Relaxed structures: Cc Cu2SnS3(010) on Fd-3m Ca2Nb2O7(110)

2 cells of Cu2SnS3(010) on 1 of Ca2Nb2O7(110), with [101] along [1-10]; the film is strained by −3.5% and −3.9% in the plane and +3.5% along its normal. The learned potential PET-MAD placed the film on the substrate, for up to three pairs of terminations. DFT then relaxed up to 6 Å on each side of the interface, with the rest of the substrate held and the rest of the film rigid, and the same atoms of each slab alone.

The strained slab of Cc Cu2SnS3(010) alone (32 Cu, 48 S and 16 Sn atoms), relaxed in r2SCAN+rVV10:
96
Lattice="7.3645 0 0 0 10.415 0 0 0 35.84" pbc="T T F"
S 0.232 0.086 6.768
S 3.669 0.108 6.817
S 3.915 5.292 6.767
S 7.352 5.314 6.817
Sn 5.65 1.081 7.643
Cu 1.931 1.151 7.645
Sn 1.968 6.283 7.648
Cu 5.614 6.359 7.644
Cu 0.082 4.282 8.848
Cu 3.78 4.358 8.849
Cu 3.765 9.489 8.846
Cu 0.098 9.565 8.849
S 1.947 2.951 8.913
S 5.629 8.159 8.911
S 5.601 2.947 9.145
S 1.919 8.154 9.143
S 7.329 0.12 10.947
S 3.844 0.245 10.909
Sn 1.8 1.631 10.892
S 3.646 5.328 10.947
S 0.161 5.453 10.91
Sn 5.481 6.84 10.892
Cu 5.647 1.665 11.017
Cu 1.965 6.874 11.017
Cu 3.814 4.261 12.936
Cu 0.131 9.469 12.936
S 5.495 2.751 12.989
S 2.015 2.863 13.043
S 1.812 7.959 12.989
S 5.697 8.071 13.043
Sn 7.334 4.242 13.098
Sn 3.652 9.45 13.098
S 0.063 0.333 14.796
S 3.745 5.54 14.796
Cu 1.9 1.617 14.95
Cu 5.584 1.619 14.947
Cu 1.901 6.827 14.947
Cu 5.582 6.825 14.95
S 3.746 0.336 15.103
S 0.064 5.544 15.103
Sn 3.65 4.238 16.801
Sn 7.332 9.446 16.801
S 1.809 2.75 16.907
S 5.698 2.865 16.855
S 5.492 7.958 16.907
S 2.016 8.073 16.855
Cu 0.13 4.263 16.96
Cu 3.812 9.47 16.96
S 3.654 0.148 18.925
Cu 1.972 1.658 18.872
S 7.336 5.355 18.925
Cu 5.655 6.865 18.872
S 0.174 0.26 18.979
Sn 5.493 1.638 19.034
S 3.856 5.467 18.979
Sn 1.811 6.846 19.034
S 1.904 2.937 20.732
S 5.586 8.144 20.732
Cu 0.06 4.223 20.883
Cu 3.741 4.221 20.886
Cu 0.059 9.428 20.886
Cu 3.743 9.43 20.883
S 5.587 2.94 21.039
S 1.905 8.147 21.039
Sn 1.809 1.634 22.737
Sn 5.491 6.842 22.737
S 7.333 0.146 22.843
S 3.857 0.262 22.791
S 3.65 5.354 22.843
S 0.175 5.469 22.791
Cu 5.653 1.659 22.896
Cu 1.971 6.867 22.896
S 5.486 2.752 24.841
Cu 3.808 4.263 24.825
S 1.804 7.959 24.841
Cu 0.125 9.47 24.825
S 2.013 2.848 24.899
S 5.695 8.056 24.899
Sn 7.334 4.24 24.963
Sn 3.651 9.448 24.963
S 0.07 0.317 26.657
S 3.752 5.524 26.657
S 3.768 0.385 26.926
Cu 1.869 1.641 26.908
Cu 5.648 1.678 26.88
S 0.086 5.592 26.926
Cu 5.551 6.848 26.908
Cu 1.966 6.885 26.88
Cu 0.073 3.773 28.194
Cu 3.756 8.98 28.194
S 1.876 2.724 28.846
Sn 3.771 4.282 28.839
S 5.559 7.931 28.846
Sn 0.089 9.489 28.839
S 5.65 2.707 28.855
S 1.968 7.915 28.855

The interface (20 Ca, 32 Cu, 20 Nb, 70 O, 48 S and 16 Sn atoms), relaxed in r2SCAN+rVV10:
206
Lattice="7.3645 0 0 0 10.415 0 0 0 60.48" pbc="T T F"
O 1.492 2.868 7.62
O 5.863 2.868 7.628
Nb 7.36 3.786 8.121
Ca 3.673 4.006 8.176
O 1.39 5.416 8.39
O 5.986 5.421 8.389
O 3.684 6.147 9.578
Ca 1.875 1.319 9.829
Ca 5.483 1.318 9.832
O 3.678 2.783 9.899
O 0.001 3.284 9.93
Nb 1.745 6.417 9.944
Nb 5.614 6.416 9.946
O 0 7.291 9.853
O 3.681 10.117 9.889
O 7.363 0.307 10.098
O 2.253 7.931 11.101
O 5.115 7.932 11.104
O 1.471 5.232 11.337
O 5.891 5.231 11.338
Nb 3.682 9.238 11.482
Ca 0.001 9.172 11.64
Nb 0 3.808 11.82
Ca 3.682 3.805 11.862
O 1.462 2.675 12.133
O 5.9 2.676 12.13
O 2.259 0.065 12.157
O 5.102 0.066 12.16
O 0 0.596 13.565
Nb 1.841 1.302 13.565
Nb 5.523 1.302 13.565
O 3.682 2.008 13.565
O 0 4.612 13.565
O 3.682 5.207 13.565
Ca 1.841 6.509 13.565
Ca 5.523 6.509 13.565
O 0 7.811 13.565
O 3.682 8.407 13.565
O 2.262 0 14.985
O 5.102 0 14.985
O 1.42 2.604 14.985
O 5.945 2.604 14.985
Nb 0 3.906 15.406
Ca 3.682 3.906 15.406
Ca 0 9.113 15.406
Nb 3.682 9.113 15.406
O 1.42 5.207 15.827
O 5.945 5.207 15.827
O 2.262 7.811 15.827
O 5.102 7.811 15.827
O 0 0 17.247
Ca 1.841 1.302 17.247
Ca 5.523 1.302 17.247
O 3.682 2.604 17.247
O 0 3.2 17.247
O 3.682 5.803 17.247
Nb 1.841 6.509 17.247
Nb 5.523 6.509 17.247
O 0 7.215 17.247
O 3.682 9.819 17.247
O 1.42 5.207 18.667
O 5.945 5.207 18.667
O 2.262 7.811 18.667
O 5.102 7.811 18.667
Nb 0 3.906 19.088
Ca 3.682 3.906 19.088
Ca 0 9.113 19.088
Nb 3.682 9.113 19.088
O 2.262 0 19.509
O 5.102 0 19.509
O 1.42 2.604 19.509
O 5.945 2.604 19.509
O 0.012 0.637 20.916
Nb 5.556 1.225 20.897
Nb 1.918 1.261 20.899
O 3.693 2.059 20.9
O 0.011 4.663 20.939
O 3.675 5.275 20.884
Ca 1.882 6.65 20.88
Ca 5.463 6.665 20.901
O 3.673 8.489 20.922
O 7.361 7.877 20.964
O 2.261 0.073 22.343
O 5.095 0.075 22.342
O 1.452 2.663 22.34
O 5.922 2.654 22.344
Ca 3.691 3.838 22.568
Nb 0.001 3.8 22.661
Ca 0.005 9.197 22.889
O 1.505 5.253 23.134
O 5.848 5.25 23.094
Nb 3.68 9.254 23.065
O 5.105 7.949 23.314
O 2.215 7.97 23.356
O 0.012 0.346 24.406
Nb 1.742 6.439 24.507
Nb 5.596 6.409 24.494
Ca 5.517 1.39 24.622
O 3.696 2.864 24.579
O 7.363 3.369 24.577
O 3.691 10.145 24.636
Ca 1.874 1.384 24.672
O 7.337 7.272 24.652
O 3.66 6.264 24.915
O 5.877 5.283 25.948
O 1.423 5.374 26.041
Ca 3.657 4.121 26.271
Nb 0.066 3.789 26.449
O 1.544 2.837 26.847
O 5.951 2.74 26.948
S 3.78 0.027 28.127
Cu 5.147 1.661 28.277
S 6.954 5.327 28.561
Cu 1.081 6.679 29.161
Sn 3.746 9.505 30.258
S 5.44 2.463 30.395
S 1.916 2.626 30.485
Sn 7.255 4.017 30.524
S 5.632 7.924 30.511
S 1.913 7.956 30.607
Cu 3.782 3.667 31.154
Cu 0.084 8.996 31.188
Cu 5.41 1.583 32.49
Cu 1.811 6.76 32.528
S 3.711 0.079 32.597
S 0.05 5.336 32.642
S 3.518 5.265 32.611
S 7.157 0.136 32.676
Sn 1.732 1.517 32.692
Sn 5.382 6.762 32.667
S 5.485 2.821 34.389
S 1.802 8.028 34.397
Cu 3.644 4.103 34.542
Cu 7.325 4.101 34.544
Cu 3.643 9.308 34.544
Cu 7.326 9.31 34.542
S 1.807 2.82 34.698
S 5.489 8.027 34.698
S 0.077 0.141 36.45
Sn 5.393 1.514 36.396
S 3.759 5.349 36.45
Sn 1.71 6.722 36.396
S 3.552 0.026 36.502
S 7.234 5.234 36.502
Cu 1.872 1.539 36.554
Cu 5.555 6.746 36.554
S 1.714 2.631 38.52
Cu 0.033 4.141 38.467
S 5.396 7.839 38.52
Cu 3.715 9.349 38.467
S 5.599 2.743 38.574
Sn 3.554 4.122 38.629
S 1.917 7.951 38.574
Sn 7.236 9.329 38.629
S 3.647 0.213 40.327
S 7.329 5.42 40.327
Cu 1.803 1.499 40.478
Cu 5.484 1.497 40.481
Cu 1.802 6.705 40.481
Cu 5.485 6.706 40.478
S 7.33 0.216 40.634
S 3.648 5.423 40.634
Sn 7.234 4.118 42.332
Sn 3.551 9.325 42.332
S 5.393 2.63 42.438
S 1.918 2.745 42.386
S 1.711 7.837 42.438
S 5.6 7.953 42.386
Cu 3.713 4.143 42.491
Cu 0.031 9.35 42.491
Cu 5.556 1.537 44.403
Cu 1.874 6.745 44.403
S 7.237 0.027 44.456
S 3.758 0.14 44.51
S 3.555 5.235 44.456
S 0.076 5.347 44.51
Sn 1.713 1.518 44.565
Sn 5.395 6.726 44.565
S 5.488 2.817 46.263
S 1.806 8.024 46.263
Cu 3.644 4.103 46.414
Cu 7.325 4.101 46.417
Cu 3.643 9.308 46.417
Cu 7.326 9.31 46.414
S 1.807 2.82 46.57
S 5.489 8.027 46.57
S 3.489 0.126 48.28
Sn 5.43 1.504 48.273
S 7.172 5.333 48.28
Sn 1.748 6.712 48.273
S 0.05 0.054 48.395
Cu 1.74 1.56 48.42
S 3.732 5.261 48.395
Cu 5.422 6.767 48.42
Cu 7.303 3.797 49.799
Cu 3.621 9.005 49.799
S 1.767 2.716 50.362
S 5.45 7.923 50.362
S 5.609 2.553 50.489
S 1.927 7.76 50.489
Sn 3.716 4.107 50.705
Sn 0.034 9.315 50.705
Cu 1.206 1.301 51.833
Cu 4.889 6.508 51.833
S 3.869 5.001 52.873
S 0.187 10.209 52.873

The strained slab of Cc Cu2SnS3(010) alone (32 Cu, 48 S and 16 Sn atoms), relaxed in r2SCAN+rVV10:
96
Lattice="7.3645 0 0 0 10.415 0 0 0 38.4" pbc="T T F"
S 0.158 5.056 6.79
S 3.84 10.264 6.79
Cu 4.854 1.348 7.848
Cu 1.172 6.555 7.848
Sn 0.02 4.187 8.97
Sn 3.702 9.394 8.97
S 1.91 2.611 9.201
S 5.592 7.819 9.201
S 5.448 2.764 9.311
S 1.765 7.971 9.311
Cu 3.627 3.821 9.905
Cu 7.309 9.028 9.905
S 3.71 0.085 11.278
Cu 5.379 1.614 11.26
S 0.028 5.293 11.278
Cu 1.697 6.822 11.26
S 7.122 0.166 11.395
Sn 1.714 1.528 11.405
S 3.44 5.373 11.395
Sn 5.396 6.736 11.405
S 5.464 2.863 13.124
S 1.782 8.071 13.124
Cu 3.63 4.125 13.254
Cu 7.311 4.123 13.256
Cu 3.628 9.331 13.256
Cu 7.312 9.332 13.254
S 1.792 2.842 13.41
S 5.475 8.05 13.41
Sn 5.378 1.537 15.108
Sn 1.696 6.744 15.108
S 3.538 0.049 15.213
S 0.062 0.164 15.161
S 7.22 5.256 15.213
S 3.744 5.371 15.161
Cu 1.858 1.561 15.266
Cu 5.54 6.769 15.266
S 1.7 2.653 17.232
Cu 0.019 4.163 17.179
S 5.382 7.861 17.232
Cu 3.701 9.371 17.179
S 5.585 2.766 17.285
Sn 3.539 4.144 17.341
S 1.902 7.973 17.285
Sn 7.221 9.352 17.341
S 3.632 0.235 19.038
S 7.315 5.443 19.038
Cu 1.789 1.521 19.19
Cu 5.469 1.519 19.192
Cu 1.787 6.727 19.192
Cu 5.471 6.729 19.19
S 7.316 0.238 19.346
S 3.633 5.446 19.346
Sn 7.219 4.14 21.044
Sn 3.537 9.348 21.044
S 5.379 2.652 21.149
S 1.903 2.768 21.097
S 1.696 7.86 21.149
S 5.585 7.975 21.097
Cu 3.699 4.165 21.202
Cu 0.017 9.373 21.202
Cu 5.542 1.56 23.115
Cu 1.86 6.767 23.115
S 7.223 0.05 23.168
S 3.743 0.162 23.221
S 3.541 5.257 23.168
S 0.061 5.369 23.221
Sn 1.698 1.54 23.277
Sn 5.38 6.748 23.277
S 5.474 2.839 24.974
S 1.791 8.046 24.974
Cu 3.63 4.125 25.126
Cu 7.311 4.123 25.128
Cu 3.628 9.331 25.128
Cu 7.312 9.332 25.126
S 1.792 2.842 25.282
S 5.475 8.05 25.282
S 3.475 0.148 26.992
Sn 5.416 1.527 26.985
S 7.157 5.356 26.992
Sn 1.733 6.734 26.985
S 0.036 0.076 27.107
Cu 1.726 1.582 27.132
S 3.718 5.284 27.107
Cu 5.408 6.79 27.132
Cu 7.289 3.82 28.51
Cu 3.607 9.027 28.51
S 1.753 2.738 29.073
S 5.435 7.946 29.073
S 5.595 2.575 29.201
S 1.913 7.782 29.201
Sn 3.702 4.13 29.417
Sn 0.02 9.337 29.417
Cu 1.192 1.323 30.545
Cu 4.874 6.53 30.545
S 3.854 5.023 31.585
S 0.172 10.231 31.585
